Relaxed structures: amorphous In55Ga33Zn12 oxide

A learned potential made each cell by melting and quenching, and DFT then relaxed it at 0 K.

A cell of the glass, with its volume free (Ga13In23O59Zn5), relaxed in r2SCAN+rVV10:
100
Lattice="10.8453 0 0 0 10.8453 0 0 0 10.8453" pbc="T T T"
O 1.299 4 0.041
O 1.131 6.85 0.085
In 5.365 6.119 0.35
Ga 7.956 8.463 0.699
O 2.392 1.056 0.991
Zn 10.739 3.002 0.953
Zn 9.154 0.616 1.109
O 7.663 1.867 1.225
In 7.764 4.015 1.296
In 2.163 5.454 1.33
O 6.421 7.726 1.307
O 2.721 8.854 1.33
In 0.605 8.367 1.543
O 5.341 0.78 1.639
O 5.83 4.472 1.796
O 9.349 8.487 1.976
O 3.132 3.682 2.071
O 3.999 6.232 2.072
In 3.704 10.539 2.169
O 8.333 5.7 2.543
O 10.036 0.52 2.807
O 0.239 3.191 2.758
Ga 6.731 1.145 2.908
O 1.381 6.694 2.985
Zn 7.012 7.173 2.974
Ga 4.562 4.556 3.13
O 7.435 10.234 3.233
In 2.071 2.416 3.364
Ga 9.261 9.794 3.4
In 3.309 7.572 3.516
O 7.652 2.611 3.633
O 0.486 9.162 3.553
O 4.471 9.197 3.643
O 2.561 0.467 3.777
In 9.773 2.21 4.03
Ga 8.349 5.368 4.324
O 5.629 0.833 4.51
O 3.94 3.267 4.478
O 3.951 5.89 4.708
In 0.265 7.357 4.692
O 6.837 7.666 4.77
Ga 1.501 10.211 4.772
O 6.661 4.858 4.936
In 6.106 9.673 4.932
O 9.354 4.019 5.045
O 9.348 9.389 5.206
O 1.279 3.003 5.272
O 9.255 6.663 5.36
O 2.095 8.52 5.481
Ga 4.586 1.887 5.563
In 2.556 4.624 5.687
O 8.912 1.447 5.784
In 7.451 2.972 5.778
O 0.614 0.275 6.065
O 0.893 5.925 6.111
In 5.698 6.302 6.076
Ga 8.382 8.106 6.31
Ga 9.647 10.768 6.494
O 3.358 1 6.601
O 4.781 8.218 6.651
O 5.765 2.494 6.837
In 10.138 4.615 6.825
O 7.221 9.572 6.816
In 1.487 1.96 7.147
Ga 3.024 8.413 7.092
O 7.285 7 7.533
O 10.001 8.473 7.473
O 2.585 3.971 7.638
O 8.084 4.249 7.663
O 5.028 5.249 7.748
Zn 0.477 7.126 7.757
O 10.785 3.054 7.961
O 2.378 6.971 8.231
O 9.664 0.301 8.294
In 6.036 8.594 8.391
In 3.971 0.589 8.532
O 2.805 9.593 8.487
In 6.117 3.61 8.628
Ga 3.388 5.348 8.578
O 10.034 5.877 8.565
Ga 8.125 5.95 8.877
In 9.305 2.297 9.103
O 2.097 1.402 9.181
O 7.343 2.049 9.257
In 9.587 9.388 9.321
O 5.474 10.323 9.383
O 4.758 2.233 9.739
O 4.716 7.535 9.745
O 8.409 7.672 9.918
O 6.916 5.115 10.093
In 2.758 8.243 10.122
Zn 10.841 5.239 10.157
O 3.679 4.985 10.369
Ga 1.19 0.474 10.514
O 0.562 9.554 10.507
In 6.397 0.861 10.641
O 10.447 1.402 10.732
In 3.111 2.859 10.815
O 9.378 4.01 10.792
O 8.145 10.19 10.839

A cell of the glass, with its volume free (Ga13In23O59Zn5), relaxed in r2SCAN+rVV10:
100
Lattice="10.8354 0 0 0 10.8354 0 0 0 10.8354" pbc="T T T"
Ga 3.932 8.139 0
O 2.459 9.459 0.147
O 10.295 10.64 0.086
In 0.31 2.111 0.165
In 7.882 6.839 0.245
In 0.422 8.635 0.23
In 5.339 5.262 0.331
O 7.029 0.97 0.421
O 0.741 6.586 0.728
Zn 8.411 10.321 0.735
Ga 8.421 3.612 0.791
O 3.566 6.486 0.847
O 4.263 3.72 1.232
O 9.002 5.343 1.15
O 4.944 9.138 1.18
O 1.851 1.187 1.322
O 8.884 8.416 1.285
Ga 3.77 10.633 1.267
O 10.064 2.943 1.656
O 6.391 6.231 1.943
O 4.726 1.18 2.195
Ga 6.591 1.375 2.188
Zn 2.918 2.665 2.19
In 10.712 5.201 2.256
O 7.431 3.082 2.417
O 0.569 9.191 2.382
O 1.72 4.264 2.523
O 8.206 0.276 2.639
Zn 5.481 7.843 2.606
Ga 1.18 0.086 2.651
In 3.294 5.541 2.658
Ga 9.791 8.438 2.919
O 2.929 10.321 3.038
In 9.304 2.1 3.391
Zn 6.602 4.782 3.358
O 10.29 6.808 3.58
O 3.833 7.288 3.715
O 0.167 0.836 3.979
O 4.703 4.697 3.959
O 2.687 2.172 4.056
O 10.292 3.934 4.092
O 6.194 8.768 4.099
Ga 7.489 10.065 4.14
O 6.386 0.858 4.219
In 4.288 0.969 4.274
In 2.668 8.792 4.386
O 9.189 9.297 4.424
In 1.462 3.571 4.854
O 1.756 5.73 4.865
O 7.668 4.911 4.98
Ga 0.257 6.772 5.232
O 8.823 1.741 5.433
In 3.792 5.683 5.552
O 3.849 10.182 5.572
In 10.168 10.763 5.629
O 1.096 8.425 5.688
In 9.374 3.949 5.981
In 5.51 8.898 6.121
O 7.343 10.005 6.195
In 6.964 1.254 6.278
O 4.924 1.793 6.292
O 0.278 2.913 6.493
O 2.921 4.044 6.62
Ga 7.119 5.564 6.575
O 9.951 6.216 6.565
O 3.879 7.511 6.64
O 5.369 4.984 6.96
O 6.71 7.331 7.107
Ga 3.785 0.405 7.274
Ga 4.476 3.29 7.422
O 9.878 10.008 7.461
O 8.087 4.336 7.618
In 2.051 8.359 7.679
O 2.247 10.359 7.791
In 8.218 8.712 7.877
O 5.183 10.193 7.95
O 7.768 1.458 8.171
O 3.206 2.012 8.232
In 1.411 3.22 8.16
Ga 10.325 6.455 8.417
In 4.928 6.558 8.383
O 0.801 5.215 8.634
O 5.653 2.648 8.881
In 9.499 0.546 9.037
Ga 7.53 3.206 9.005
O 0.447 7.996 8.953
O 0.64 1.372 9.083
O 8.723 7.024 9.124
O 3.21 7.466 9.236
O 4.032 4.833 9.396
In 6.129 0.389 9.499
O 7.848 9.896 9.543
Zn 2.169 0.126 9.623
O 9.093 2.694 10.056
In 3.914 2.738 10.231
In 2.091 5.641 10.248
O 5.856 7.157 10.164
O 4.062 0.637 10.4
O 1.863 3.463 10.352
O 7.091 4.379 10.457
